Relaxed surfaces of CsTi28B32N8O8 (R-3m)

Miller indices refer to the conventional cell with roughly a = 6.0 Å, c = 74.7 Å. A slab's termination, or an adsorbate's site, needn't be the most stable one. Unless it was free, the lattice is the bulk crystal's, which may come from another functional.

A (0001) slab (64 B, 2 Cs, 16 N, 16 O and 56 Ti atoms), relaxed in r2SCAN+rVV10:
154
Lattice="6.0072 0 0 0 10.4048 0 0 0 41.2823" pbc="T T F"
Cs 0 10.401 8.455
O 0 1.712 10.76
O 3.004 1.72 10.774
O 1.502 4.329 10.769
O 4.506 4.329 10.769
O 0 6.95 10.769
O 3.004 6.946 10.766
O 1.493 9.548 10.755
O 4.515 9.548 10.755
Ti 0 3.465 11.727
Ti 3.004 3.467 11.713
Ti 1.5 6.066 11.709
Ti 4.507 6.066 11.709
Ti 3.004 8.673 11.72
Ti 1.512 0.876 11.793
Ti 4.495 0.876 11.793
Ti 0 8.657 11.791
N 0 -0.001 12.941
N 1.502 2.607 12.923
N 4.505 2.607 12.923
N 0 5.203 12.907
N 3.004 5.203 12.905
N 1.508 7.8 12.919
N 4.499 7.8 12.919
N 3.004 10.396 12.934
Ti 0 1.735 14.193
Ti 3.004 1.737 14.191
Ti 1.501 4.336 14.177
Ti 4.506 4.336 14.177
Ti 0 6.933 14.181
Ti 3.004 6.937 14.174
Ti 1.503 9.536 14.19
Ti 4.504 9.536 14.19
B 0 0 15.838
B 3.004 0 15.837
B 1.502 0.868 15.809
B 4.505 0.868 15.809
B 1.502 2.602 15.834
B 4.505 2.602 15.834
B 0 3.47 15.802
B 3.004 3.47 15.802
B 0 5.202 15.828
B 3.004 5.202 15.827
B 1.502 6.069 15.8
B 4.505 6.069 15.8
B 1.502 7.803 15.832
B 4.506 7.803 15.832
B 0 8.669 15.806
B 3.004 8.669 15.806
Ti 0 1.735 17.418
Ti 3.004 1.734 17.418
Ti 1.502 4.336 17.415
Ti 4.505 4.336 17.415
Ti 0 6.936 17.417
Ti 3.004 6.936 17.417
Ti 1.502 9.536 17.419
Ti 4.505 9.536 17.419
B 0 0 19.032
B 3.004 0 19.032
B 1.502 0.867 19.035
B 4.505 0.867 19.035
B 1.502 2.601 19.031
B 4.505 2.601 19.031
B 0 3.469 19.034
B 3.004 3.469 19.034
B 0 5.202 19.03
B 3.004 5.202 19.03
B 1.502 6.069 19.033
B 4.505 6.069 19.033
B 1.502 7.803 19.031
B 4.505 7.803 19.031
B 0 8.67 19.035
B 3.004 8.67 19.035
Ti 0 1.734 20.641
Ti 3.004 1.734 20.641
Ti 1.502 4.336 20.64
Ti 4.505 4.336 20.64
Ti 0 6.937 20.641
Ti 3.004 6.937 20.641
Ti 1.502 9.537 20.642
Ti 4.505 9.537 20.642
B 0 0 22.248
B 3.004 0 22.249
B 1.502 2.601 22.248
B 4.505 2.601 22.248
B 0 5.203 22.248
B 3.004 5.203 22.248
B 1.502 7.804 22.249
B 4.505 7.804 22.249
B 1.502 0.867 22.251
B 4.505 0.867 22.251
B 0 3.468 22.25
B 3.004 3.468 22.251
B 1.502 6.07 22.252
B 4.505 6.07 22.252
B 0 8.671 22.253
B 3.004 8.671 22.252
Ti 0 1.734 23.864
Ti 3.004 1.734 23.864
Ti 1.502 4.337 23.863
Ti 4.505 4.337 23.863
Ti 0 6.937 23.865
Ti 3.004 6.937 23.866
Ti 1.502 9.537 23.867
Ti 4.505 9.537 23.867
B 1.502 0.867 25.448
B 4.505 0.867 25.448
B 0 3.469 25.444
B 3.004 3.468 25.445
B 1.502 2.6 25.473
B 4.505 2.6 25.473
B 0 5.204 25.476
B 3.004 5.204 25.476
B 1.502 6.07 25.45
B 4.506 6.07 25.45
B 1.502 7.804 25.483
B 4.505 7.804 25.483
B 0 8.671 25.454
B 3.004 8.671 25.455
B 0 10.403 25.48
B 3.004 10.403 25.48
Ti 0 1.733 27.089
Ti 3.004 1.731 27.092
Ti 1.503 4.337 27.092
Ti 4.504 4.337 27.092
Ti 0 6.94 27.101
Ti 3.004 6.936 27.108
Ti 1.501 9.537 27.105
Ti 4.506 9.537 27.105
N 0 3.469 28.341
N 3.004 3.477 28.348
N 1.502 0.861 28.359
N 4.505 0.861 28.359
N 1.508 6.073 28.363
N 4.499 6.073 28.363
N 0 8.67 28.375
N 3.004 8.67 28.377
Ti 1.512 2.592 29.489
Ti 4.495 2.592 29.489
Ti 0 5.216 29.491
Ti 0 0.004 29.556
Ti 3.004 0.001 29.57
Ti 3.004 5.2 29.562
Ti 1.5 7.807 29.573
Ti 4.507 7.807 29.573
O 3.004 1.748 30.508
O 0 1.756 30.523
O 1.493 4.325 30.527
O 4.515 4.325 30.527
O 0 6.923 30.514
O 3.004 6.927 30.516
O 1.502 9.544 30.514
O 4.506 9.544 30.514
Cs 0 3.472 32.827

A (1 0 -1 10) slab (96 B, 3 Cs, 24 N, 24 O and 84 Ti atoms), relaxed in r2SCAN+rVV10 with the first 85 atoms held:
231
Lattice="6.0072 0 0 0 30.3454 0 0 0 28.6421" pbc="T T F"
B 1.502 10.034 11.914
B 4.505 10.034 11.914
O 1.495 16.156 11.881
O 4.512 16.156 11.881
O 0 22.865 12.488
O 3.004 22.86 12.501
B 0 28.975 12.459
B 3.004 28.975 12.459
Ti 1.494 24.164 12.634
Ti 4.513 24.164 12.634
B 1.502 2.767 12.748
B 4.505 2.767 12.748
N 0 25.621 12.688
N 3.004 25.622 12.681
Ti 1.501 27.149 12.675
Ti 4.507 27.149 12.675
Ti 0 0.943 12.961
Ti 3.004 0.944 12.961
B 0 6.893 13.045
B 3.004 6.893 13.045
B 1.502 29.493 13.155
B 4.505 29.493 13.155
Ti 1.502 5.075 13.254
Ti 4.505 5.075 13.254
B 1.502 11.003 13.352
B 4.506 11.003 13.352
B 0 3.258 13.463
B 3.004 3.258 13.463
Ti 0 9.207 13.547
Ti 3.004 9.207 13.547
B 1.502 7.384 13.759
B 4.505 7.384 13.759
Ti 1.503 13.347 13.832
Ti 4.504 13.347 13.832
N 0 14.874 13.827
N 3.004 14.875 13.82
Ti 1.509 16.331 13.873
Ti 4.498 16.331 13.873
B 0 11.521 14.048
B 3.004 11.521 14.048
O 0 17.636 14.007
O 3.004 17.631 14.02
B 1.502 0.116 14.594
B 4.505 0.116 14.594
O 1.508 24.34 14.626
O 4.499 24.34 14.626
Ti 0 25.618 14.797
Ti 3.004 25.658 14.78
N 1.498 27.103 14.817
N 4.51 27.103 14.817
Ti 0 28.634 14.808
Ti 3.004 28.639 14.807
B 0 4.253 14.883
B 3.004 4.253 14.883
Ti 1.502 2.43 15.096
Ti 4.505 2.43 15.096
B 1.502 8.379 15.179
B 4.505 8.379 15.179
B 0 0.634 15.29
B 3.004 0.634 15.29
Ti 0 6.562 15.388
Ti 3.004 6.562 15.388
Cs 3.004 21.734 15.388
B 0 12.489 15.487
B 3.004 12.489 15.487
B 1.502 4.744 15.598
B 4.505 4.744 15.598
Ti 1.502 10.693 15.681
Ti 4.505 10.693 15.681
B 0 8.87 15.894
B 3.004 8.87 15.894
Ti 0 14.834 15.969
Ti 3.004 14.83 15.97
N 1.498 16.366 15.96
N 4.51 16.366 15.96
Ti 3.004 17.81 15.997
Ti 0 17.851 15.979
B 1.502 13.007 16.183
B 4.505 13.007 16.183
O 1.508 19.129 16.151
O 4.499 19.129 16.151
B 0 1.603 16.728
B 3.004 1.603 16.728
O 0 25.833 16.77
O 3.004 25.838 16.757
O 3.004 20.285 7.98
O 0 20.204 8.145
B 0 25.965 8.251
B 3.004 25.964 8.256
Ti 1.498 21.276 8.43
Ti 4.509 21.276 8.43
N 0 22.809 8.381
N 3.004 22.838 8.421
Ti 1.503 24.265 8.494
Ti 4.504 24.265 8.494
B 1.502 30.04 8.529
B 4.505 30.04 8.529
B 1.501 26.582 8.714
B 4.506 26.582 8.714
Ti 0 28.346 8.714
Ti 3.004 28.346 8.713
B 0 3.818 8.822
B 3.004 3.817 8.822
B 0 0.293 9.043
B 3.004 0.293 9.043
Ti 1.502 2.131 9.002
Ti 4.505 2.131 9.002
B 1.502 7.985 9.114
B 4.505 7.985 9.114
B 1.502 4.416 9.342
B 4.505 4.416 9.342
Ti 0 6.273 9.3
Ti 3.004 6.273 9.3
N 0 11.863 9.509
N 3.004 11.864 9.509
B 0 8.564 9.636
B 3.004 8.563 9.636
Ti 1.502 10.394 9.669
Ti 4.505 10.394 9.669
Ti 1.5 13.25 9.757
Ti 4.508 13.25 9.757
O 0 14.597 9.764
O 3.004 14.6 9.761
O 1.501 21.396 10.291
O 4.506 21.396 10.291
B 1.502 27.519 10.286
B 4.505 27.519 10.286
Ti 0 22.793 10.502
Ti 3.004 22.764 10.511
N 1.506 24.203 10.535
N 4.502 24.203 10.535
B 0 1.286 10.569
B 3.004 1.286 10.569
Ti 0 25.716 10.579
Ti 3.004 25.714 10.582
Ti 1.501 29.815 10.841
Ti 4.506 29.815 10.841
B 1.502 5.409 10.863
B 4.505 5.409 10.863
B 0 28.032 11
B 3.004 28.033 11.001
Ti 0 3.596 11.132
Ti 3.004 3.596 11.132
Cs 0 18.766 11.061
B 0 9.501 11.207
B 3.004 9.502 11.207
B 1.502 1.782 11.299
B 4.505 1.782 11.299
Ti 1.502 7.717 11.425
Ti 4.505 7.717 11.425
B 0 5.908 11.594
B 3.004 5.908 11.594
Ti 0 11.819 11.724
Ti 3.004 11.824 11.724
N 1.507 13.375 11.704
N 4.5 13.375 11.704
Ti 0 14.851 11.701
Ti 3.004 14.908 11.673
Ti 1.51 27.124 16.921
Ti 4.497 27.124 16.921
N 0 28.612 16.933
N 3.004 28.612 16.936
Ti 1.502 30.159 16.92
Ti 4.505 30.159 16.92
B 1.502 5.729 17.049
B 4.505 5.729 17.049
Ti 0 3.919 17.219
Ti 3.004 3.919 17.218
B 0 9.856 17.343
B 3.004 9.856 17.343
B 1.502 2.134 17.437
B 4.505 2.134 17.437
Ti 1.502 8.042 17.511
Ti 4.505 8.042 17.511
B 1.502 13.954 17.642
B 4.505 13.954 17.642
B 0 6.228 17.78
B 3.004 6.228 17.78
Ti 0 12.171 17.803
Ti 3.004 12.171 17.803
B 1.502 10.354 18.073
B 4.505 10.354 18.073
Ti 1.501 16.276 18.061
Ti 4.506 16.276 18.061
N 0 17.783 18.098
N 3.004 17.783 18.105
Ti 1.499 19.199 18.14
Ti 4.509 19.199 18.14
O 0 20.587 18.32
O 3.004 20.598 18.305
B 0 14.471 18.357
B 3.004 14.471 18.357
O 1.491 27.355 18.9
O 4.516 27.355 18.9
Ti 0 28.73 18.878
Ti 3.004 28.723 18.886
Ti 0 1.24 18.975
Ti 3.004 1.238 18.974
B 1.502 3.071 19.008
B 4.505 3.071 19.008
N 1.503 30.109 19.135
N 4.504 30.109 19.135
Ti 1.502 5.363 19.343
Ti 4.505 5.363 19.343
B 0 7.222 19.302
B 3.004 7.222 19.301
Cs 0 24.403 19.439
B 0 3.65 19.529
B 3.004 3.65 19.529
Ti 0 9.508 19.641
Ti 3.004 9.508 19.641
B 1.502 11.349 19.6
B 4.505 11.349 19.6
B 1.502 7.821 19.821
B 4.505 7.821 19.821
Ti 1.502 13.645 19.928
Ti 4.505 13.645 19.928
B 0 15.415 19.931
B 3.004 15.417 19.93
B 0 11.948 20.115
B 3.004 11.948 20.114
Ti 0 17.73 20.148
Ti 3.004 17.741 20.147
N 1.502 19.206 20.236
N 4.505 19.206 20.236
Ti 0 20.695 20.168
Ti 3.004 20.771 20.155
B 1.502 16.038 20.389
B 4.505 16.038 20.389
O 1.492 21.817 20.519
O 4.515 21.817 20.519

A (1 0 -1 10) slab (96 B, 3 Cs, 24 N, 24 O and 84 Ti atoms), relaxed in r2SCAN+rVV10 with the first 87 atoms held:
231
Lattice="6.0072 0 0 0 30.3454 0 0 0 29.606" pbc="T T F"
B 0 24.731 12.459
B 3.004 24.731 12.459
B 1.502 16.985 12.57
B 4.505 16.985 12.57
Ti 1.502 22.913 12.668
Ti 4.505 22.913 12.668
B 1.502 28.841 12.767
B 4.506 28.841 12.767
B 0 21.095 12.878
B 3.004 21.095 12.878
Ti 0 27.044 12.961
Ti 3.004 27.045 12.961
Ti 1.503 0.839 13.247
Ti 4.504 0.839 13.247
N 0 2.366 13.241
N 3.004 2.368 13.234
B 1.502 25.221 13.174
B 4.505 25.221 13.174
Ti 1.509 3.824 13.288
Ti 4.498 3.824 13.288
O 0 5.128 13.421
O 3.004 5.123 13.434
B 0 29.358 13.463
B 3.004 29.358 13.463
O 1.508 11.832 14.041
O 4.499 11.832 14.041
B 1.502 17.954 14.009
B 4.505 17.954 14.009
Ti 0 13.11 14.212
Ti 3.004 13.151 14.194
N 1.498 14.595 14.231
N 4.51 14.595 14.231
Ti 0 16.127 14.223
Ti 3.004 16.131 14.221
B 0 22.091 14.297
B 3.004 22.091 14.297
Ti 1.502 20.268 14.511
Ti 4.505 20.268 14.511
B 1.502 26.217 14.594
B 4.505 26.217 14.594
B 0 18.472 14.705
B 3.004 18.472 14.704
Cs 3.004 9.227 14.803
Ti 0 24.399 14.803
Ti 3.004 24.399 14.803
B 0 30.327 14.901
B 3.004 30.327 14.902
B 1.502 22.582 15.012
B 4.505 22.582 15.012
Ti 1.502 28.531 15.096
Ti 4.505 28.531 15.096
B 0 26.708 15.309
B 3.004 26.708 15.309
Ti 0 2.327 15.384
Ti 3.004 2.323 15.385
N 1.498 3.858 15.375
N 4.51 3.858 15.375
Ti 0 5.344 15.394
Ti 3.004 5.303 15.412
B 1.502 0.499 15.598
B 4.505 0.499 15.598
O 1.508 6.622 15.565
O 4.499 6.622 15.565
B 0 19.441 16.143
B 3.004 19.441 16.143
O 0 13.325 16.185
O 3.004 13.33 16.172
Ti 1.509 14.63 16.318
Ti 4.498 14.63 16.318
N 0 16.088 16.365
N 3.004 16.086 16.372
Ti 1.503 17.615 16.359
Ti 4.504 17.615 16.359
B 1.502 23.577 16.432
B 4.505 23.577 16.432
Ti 0 21.755 16.645
Ti 3.004 21.754 16.645
B 0 27.704 16.728
B 3.004 27.704 16.728
B 1.502 19.958 16.839
B 4.506 19.958 16.839
Ti 1.502 25.886 16.938
Ti 4.505 25.886 16.938
B 1.502 1.468 17.036
B 4.505 1.468 17.036
B 0 24.068 17.147
B 3.004 24.068 17.147
B 0 21.694 8.231
B 3.004 21.694 8.231
Ti 1.502 20.067 8.458
Ti 4.505 20.067 8.458
B 1.502 25.826 8.523
B 4.505 25.826 8.523
Ti 0 24.115 8.714
Ti 3.004 24.115 8.714
B 1.502 22.277 8.771
B 4.505 22.277 8.771
N 0 29.701 8.922
N 3.004 29.702 8.922
B 0 26.405 9.046
B 3.004 26.405 9.046
Ti 1.502 28.231 9.084
Ti 4.505 28.231 9.084
Ti 1.5 0.741 9.174
Ti 4.507 0.741 9.174
O 0 2.087 9.17
O 3.004 2.09 9.168
O 1.492 9.147 9.669
O 4.515 9.147 9.669
B 1.502 14.926 9.803
B 4.505 14.926 9.803
Ti 3.004 10.191 10.037
Ti 0 10.255 10.024
N 1.503 11.757 9.953
N 4.504 11.757 9.953
Ti 0 13.221 10.05
Ti 3.004 13.211 10.049
B 0 19.101 9.965
B 3.004 19.102 9.965
B 0 15.546 10.262
B 3.004 15.545 10.262
Ti 1.502 17.28 10.28
Ti 4.505 17.28 10.28
B 1.502 23.254 10.283
B 4.505 23.254 10.283
Ti 0 21.422 10.549
Ti 3.004 21.422 10.549
B 0 27.335 10.619
B 3.004 27.335 10.619
Cs 0 6.485 10.652
B 1.502 19.607 10.699
B 4.505 19.607 10.699
Ti 1.502 25.555 10.839
Ti 4.505 25.555 10.839
B 0 23.745 11.011
B 3.004 23.745 11.011
N 1.506 0.87 11.119
N 4.501 0.87 11.119
Ti 0 2.361 11.109
Ti 3.004 2.403 11.088
Ti 0 29.652 11.139
Ti 3.004 29.656 11.139
O 1.493 3.657 11.274
O 4.514 3.657 11.274
B 1.502 27.855 11.325
B 4.505 27.855 11.325
O 0 10.366 11.875
O 3.004 10.355 11.89
B 0 16.47 11.855
B 3.004 16.471 11.855
Ti 1.497 11.754 12.051
Ti 4.51 11.754 12.051
N 0 13.176 12.095
N 3.004 13.175 12.087
Ti 1.501 14.68 12.129
Ti 4.507 14.68 12.129
B 1.502 20.595 12.164
B 4.505 20.595 12.164
Ti 0 18.778 12.342
Ti 3.004 18.778 12.343
Ti 0 30.023 17.208
Ti 3.004 30.022 17.208
Ti 1.501 3.775 17.474
Ti 4.507 3.775 17.474
N 0 5.28 17.512
N 3.004 5.281 17.52
B 1.502 28.215 17.456
B 4.505 28.215 17.456
Ti 1.497 6.697 17.555
Ti 4.51 6.697 17.555
O 0 8.085 17.731
O 3.004 8.095 17.716
B 0 1.971 17.764
B 3.004 1.971 17.764
O 1.493 14.79 18.325
O 4.514 14.79 18.325
B 1.502 20.93 18.28
B 4.505 20.93 18.28
Ti 3.004 16.044 18.518
Ti 0 16.087 18.498
N 1.506 17.573 18.485
N 4.501 17.573 18.485
Ti 0 19.129 18.463
Ti 3.004 19.125 18.463
B 0 25.052 18.599
B 3.004 25.053 18.599
Ti 1.502 23.228 18.765
Ti 4.505 23.228 18.765
Cs 0 11.971 18.964
B 0 21.443 18.981
B 3.004 21.443 18.981
B 1.502 29.224 18.952
B 4.505 29.224 18.952
Ti 0 27.406 19.076
Ti 3.004 27.406 19.076
Ti 1.502 1.143 19.33
Ti 4.505 1.143 19.33
B 0 2.911 19.342
B 3.004 2.913 19.341
B 1.502 25.547 19.341
B 4.505 25.547 19.341
B 0 29.776 19.525
B 3.004 29.776 19.525
Ti 0 5.228 19.56
Ti 3.004 5.238 19.561
N 1.503 6.704 19.647
N 4.504 6.704 19.647
Ti 0 8.202 19.579
Ti 3.004 8.269 19.566
B 1.502 3.536 19.798
B 4.505 3.536 19.798
O 1.492 9.313 19.933
O 4.515 9.313 19.933
O 0 16.347 20.434
O 3.004 16.344 20.436
Ti 1.501 17.694 20.433
Ti 4.507 17.694 20.433
Ti 1.502 20.539 20.52
Ti 4.505 20.539 20.52
B 0 22.345 20.548
B 3.004 22.345 20.548
N 0 19.075 20.683
N 3.004 19.074 20.683
B 1.502 26.533 20.849
B 4.505 26.533 20.849
Ti 0 24.585 20.908
Ti 3.004 24.585 20.908
B 1.502 22.906 21.081
B 4.505 22.906 21.081
B 0 26.859 21.254
B 3.004 26.86 21.254

A (01-12) slab (64 B, 2 Cs, 16 N, 16 O and 56 Ti atoms), relaxed in r2SCAN+rVV10 with the first 70 atoms held:
154
Lattice="6.0072 0 0 0 25.1426 0 0 0 29.418" pbc="T T F"
Ti 1.494 7.482 12.504
Ti 4.513 7.482 12.504
Ti 0 1.757 12.577
Ti 3.004 1.757 12.578
N 0 15.823 12.79
N 3.004 15.828 12.786
B 1.502 21.998 12.77
B 4.505 21.998 12.77
Ti 0 4.956 13.023
Ti 3.004 4.96 13.025
B 1.502 0.041 13.214
B 4.505 0.041 13.214
B 0 18.706 13.187
B 3.004 18.706 13.187
O 1.508 13.566 13.343
O 4.499 13.566 13.343
O 0 8.336 13.494
O 3.004 8.349 13.488
B 0 21.872 13.628
B 3.004 21.872 13.628
B 1.502 3.207 13.655
B 4.506 3.207 13.655
Ti 1.501 16.953 13.819
Ti 4.507 16.953 13.819
N 1.506 6.09 14.059
N 4.501 6.09 14.059
B 0 25.058 14.072
B 3.004 25.058 14.072
Ti 0 14.388 14.336
Ti 1.501 20.156 14.265
Ti 4.506 20.156 14.265
Ti 3.004 14.429 14.351
B 0 3.115 14.517
B 3.004 3.115 14.517
Ti 1.502 23.349 14.709
Ti 4.505 23.349 14.709
B 0 18.44 14.901
B 3.004 18.44 14.901
Ti 0 7.125 15.067
Ti 3.004 7.167 15.082
Ti 1.502 1.398 15.153
Ti 4.505 1.398 15.153
B 0 21.639 15.346
B 3.004 21.639 15.346
N 1.498 15.465 15.359
N 4.51 15.465 15.359
Ti 1.503 4.601 15.599
Ti 4.504 4.601 15.599
B 1.502 18.347 15.763
B 4.505 18.347 15.763
B 0 24.825 15.79
B 3.004 24.825 15.79
O 0 13.205 15.93
O 3.004 13.218 15.924
O 1.495 7.989 16.075
O 4.512 7.989 16.075
B 0 2.849 16.231
B 3.004 2.848 16.231
B 1.502 21.514 16.204
B 4.505 21.514 16.204
Ti 0 16.595 16.393
Ti 3.004 16.598 16.395
N 0 5.726 16.632
N 3.004 5.732 16.628
B 1.502 24.699 16.648
B 4.505 24.699 16.648
Ti 0 19.797 16.84
Ti 3.004 19.798 16.841
Ti 1.509 14.072 16.914
Ti 4.498 14.072 16.914
O 1.504 14.659 8.279
O 4.503 14.659 8.279
B 1.502 4.025 8.807
B 4.505 4.025 8.807
B 0 3.907 9.282
B 3.004 3.906 9.286
Ti 0 15.095 9.253
Ti 3.004 15.09 9.263
Ti 1.502 2.09 10.038
Ti 4.505 2.09 10.038
N 1.504 16.294 10.308
N 4.503 16.294 10.308
B 0 22.296 10.429
B 3.004 22.296 10.429
B 0 0.493 10.635
B 3.004 0.492 10.636
Ti 1.503 5.385 10.605
Ti 4.504 5.385 10.605
O 0 13.945 10.718
O 3.004 13.922 10.728
B 1.502 22.201 10.962
B 4.506 22.201 10.962
B 0 3.589 11.054
B 3.004 3.589 11.056
Ti 0 17.252 11.323
Ti 3.004 17.253 11.323
B 1.502 0.278 11.408
B 4.505 0.278 11.408
N 0 6.588 11.402
N 3.004 6.591 11.4
Ti 0 20.492 11.749
Ti 3.004 20.492 11.748
Ti 1.493 14.833 11.8
Ti 4.514 14.833 11.8
B 1.502 3.487 11.936
B 4.506 3.487 11.936
Ti 0 23.74 12.109
Ti 3.004 23.739 12.109
Cs 3.004 11.268 12.348
B 1.502 18.793 12.305
B 4.506 18.793 12.305
B 1.502 2.748 17.122
B 4.505 2.748 17.122
Cs 0 10.284 17.068
Ti 0 22.974 17.267
Ti 3.004 22.974 17.266
B 1.502 18.07 17.483
B 4.505 18.07 17.483
Ti 1.511 6.722 17.618
Ti 4.496 6.722 17.618
Ti 0 1.002 17.682
Ti 3.004 1.001 17.682
N 0 14.971 18.014
N 3.004 14.973 18.014
B 1.502 21.282 17.956
B 4.505 21.282 17.956
Ti 0 4.297 18.093
Ti 3.004 4.298 18.093
B 0 17.95 18.349
B 3.004 17.95 18.35
B 1.502 24.528 18.458
B 4.505 24.528 18.458
O 0 7.629 18.695
O 3.004 7.606 18.706
Ti 1.501 16.184 18.827
Ti 4.506 16.184 18.827
B 0 21.16 18.831
B 3.004 21.161 18.831
N 1.499 5.258 19.105
N 4.508 5.258 19.105
B 0 24.25 19.199
B 3.004 24.25 19.199
Ti 1.502 19.422 19.385
Ti 4.506 19.422 19.385
Ti 1.502 22.697 19.751
Ti 4.505 22.697 19.751
B 0 17.647 20.113
B 3.004 17.646 20.115
Ti 3.004 6.45 20.164
Ti 0 6.455 20.154
B 1.502 17.554 20.612
B 4.506 17.554 20.612
O 1.499 6.877 21.145
O 4.508 6.877 21.145

A (10-17) slab (96 B, 3 Cs, 24 N, 24 O and 84 Ti atoms), relaxed in r2SCAN+rVV10 with the first 150 atoms held:
231
Lattice="6.0072 0 0 -3.0036 27.7033 0 0 0 34.0014" pbc="T T F"
B 1.502 1.063 12.711
B 4.505 1.063 12.711
Ti 0 2.897 12.782
Ti 3.004 2.898 12.782
B 1.502 4.702 12.866
B 4.506 4.702 12.866
B 0 21.862 13.183
B 3.004 21.862 13.183
Ti -1.501 23.666 13.268
Ti 1.501 23.666 13.268
B 0 25.501 13.338
B 3.004 25.5 13.339
B 0 5.106 13.634
B 3.004 5.106 13.634
Ti 1.503 6.944 13.702
Ti 4.504 6.944 13.702
O 0 16.556 13.84
N 0 8.453 13.932
N 3.004 8.456 13.925
O 3.004 16.548 13.853
B -1.502 25.875 14.12
B 1.502 25.875 14.12
Ti 0 0 14.194
Ti 3.004 0 14.194
Ti 1.509 9.887 14.202
Ti 4.498 9.887 14.202
Ti -1.494 17.817 14.185
Ti 1.494 17.817 14.185
B 1.502 1.828 14.267
B 4.505 1.828 14.267
O 3.004 11.148 14.547
O 0 11.155 14.535
N 0 19.247 14.463
N 3.004 19.25 14.456
Ti -1.501 20.76 14.686
Ti 1.501 20.76 14.686
B 0 22.597 14.754
B 3.004 22.597 14.754
B 0 2.203 15.049
B 3.004 2.203 15.049
Ti 1.502 4.037 15.12
Ti 4.505 4.037 15.12
B 0 5.842 15.205
B 3.004 5.842 15.205
B -1.502 23.002 15.521
B 1.502 23.002 15.521
Ti 0 24.806 15.606
Ti 3.004 24.806 15.606
B -1.502 26.64 15.677
B 1.502 26.64 15.677
B 1.502 6.246 15.972
B 4.505 6.246 15.972
Ti 0 8.084 16.042
Ti 3.004 8.08 16.043
O -1.508 17.683 16.18
O 1.508 17.683 16.18
N 1.498 9.599 16.27
N 4.51 9.599 16.27
Ti 1.502 1.14 16.532
Ti 4.505 1.14 16.532
Ti 3.004 11.021 16.529
Ti 0 11.064 16.518
Cs 3.004 14.991 16.532
Ti 0 18.919 16.546
Ti 3.004 18.962 16.535
B 0 27.015 16.459
B 3.004 27.015 16.459
B 0 2.968 16.605
B 3.004 2.968 16.605
N -1.498 20.384 16.794
N 1.498 20.384 16.794
O 1.508 12.3 16.884
O 4.499 12.3 16.884
Ti 0 21.899 17.022
Ti 3.004 21.903 17.021
B -1.502 23.737 17.092
B 1.502 23.737 17.092
B 1.502 3.343 17.387
B 4.505 3.343 17.387
Ti 0 5.177 17.458
Ti 3.004 5.177 17.458
B 1.502 6.981 17.543
B 4.505 6.981 17.543
B 0 24.141 17.859
B 3.004 24.141 17.859
Ti -1.502 25.946 17.945
Ti 1.502 25.946 17.945
B 0 0.077 18.015
B 3.004 0.077 18.015
B 0 7.386 18.31
B 3.004 7.386 18.31
Ti 1.501 9.223 18.378
Ti 4.507 9.223 18.378
O 0 18.828 18.529
O 3.004 18.835 18.517
N 0 10.735 18.601
N 3.004 10.733 18.608
B 1.502 0.451 18.797
B 4.505 0.451 18.797
Ti 0 2.28 18.87
Ti 3.004 2.28 18.87
B 1.502 4.108 18.944
B 4.505 4.108 18.944
Ti 1.494 12.166 18.879
Ti 4.513 12.166 18.879
Ti -1.509 20.096 18.862
Ti 1.509 20.096 18.862
N 0 21.53 19.133
N 3.004 21.527 19.139
O 0 13.427 19.224
O 3.004 13.435 19.212
Ti -1.503 23.039 19.362
Ti 1.503 23.039 19.362
B 0 24.877 19.43
B 3.004 24.877 19.43
B 0 4.482 19.726
B 3.004 4.483 19.726
Ti 1.501 6.317 19.796
Ti 4.506 6.317 19.796
B 0 8.121 19.881
B 3.004 8.121 19.881
B -1.502 25.281 20.198
B 1.502 25.281 20.198
Ti 0 27.086 20.282
Ti 3.004 27.085 20.282
B 1.502 1.216 20.353
B 4.505 1.216 20.353
B 1.502 8.525 20.648
B 4.505 8.525 20.648
Ti 0 10.36 20.719
Ti 3.004 10.364 20.719
N 1.506 11.878 20.946
N 4.501 11.878 20.946
O -1.495 19.963 20.857
O 1.495 19.963 20.857
B 0 1.591 21.135
B 3.004 1.591 21.135
Ti 1.502 3.419 21.208
Ti 4.505 3.419 21.208
Ti 0 13.3 21.205
Ti 3.004 13.343 21.194
Cs 0 17.271 21.208
Ti 0 21.242 21.212
Ti 3.004 21.199 21.223
B 0 5.248 21.282
B 3.004 5.247 21.282
N -1.506 22.664 21.471
N 1.506 22.664 21.471
O -1.495 14.579 21.56
O 1.495 14.579 21.56
B 1.502 2.635 8.41
B 4.505 2.635 8.41
B 0 2.833 8.883
B 3.004 2.834 8.886
Ti 1.502 4.747 9.146
Ti 4.505 4.747 9.146
N 0 6.193 9.207
N 3.004 6.194 9.206
Ti 1.5 7.52 9.675
Ti 4.507 7.52 9.675
O 0 8.847 9.876
O 3.004 8.849 9.874
Ti 1.502 1.783 10.462
Ti 4.505 1.783 10.462
B 0 3.571 10.517
B 3.004 3.572 10.518
B 1.502 3.962 11.296
B 4.505 3.962 11.296
Ti 0 5.792 11.411
Ti 3.004 5.796 11.412
O -1.493 15.658 11.453
O 1.493 15.658 11.453
N 1.507 7.32 11.613
N 4.5 7.32 11.613
Ti 0 8.786 11.836
Ti 3.004 8.831 11.822
B 0 0.656 11.91
B 3.004 0.656 11.91
Cs 0 12.884 11.947
Ti 3.004 16.643 11.958
Ti 0 16.717 11.955
Ti -1.502 26.611 11.976
Ti 1.502 26.611 11.976
N -1.502 18.193 12.124
N 1.502 18.193 12.124
O 1.493 10.048 12.203
O 4.515 10.048 12.203
Ti 0 19.64 12.458
Ti 3.004 19.628 12.457
B -1.503 21.369 12.504
B 1.503 21.369 12.504
Ti 0 24.207 21.677
Ti 3.004 24.203 21.676
B -1.502 26.015 21.77
B 1.502 26.015 21.77
B 1.502 5.642 22.079
B 4.505 5.642 22.079
Ti 0 7.434 22.076
Ti 3.004 7.434 22.076
B 0 26.407 22.544
B 3.004 26.407 22.544
Ti 1.502 0.495 22.604
Ti 4.506 0.495 22.604
B 0 2.322 22.726
B 3.004 2.322 22.726
O 0 21.156 23.188
O 3.004 21.155 23.19
Ti -1.501 22.472 23.408
Ti 1.501 22.472 23.408
B 1.502 2.678 23.54
B 4.505 2.678 23.54
Ti 0 4.539 23.557
Ti 3.004 4.539 23.557
B 1.502 6.481 23.682
B 4.505 6.481 23.682
N 0 23.804 23.863
N 3.004 23.804 23.863
Ti -1.502 25.275 23.923
Ti 1.502 25.275 23.923
B 0 6.667 24.192
B 3.004 6.667 24.193
B 0 27.054 24.231
B 3.004 27.054 24.23
B -1.502 27.52 24.843
B 1.502 27.52 24.843
Ti 0 1.501 24.937
Ti 3.004 1.501 24.938
B 1.502 3.401 25.191
B 4.505 3.401 25.191
B 0 3.688 25.632
B 3.004 3.688 25.631
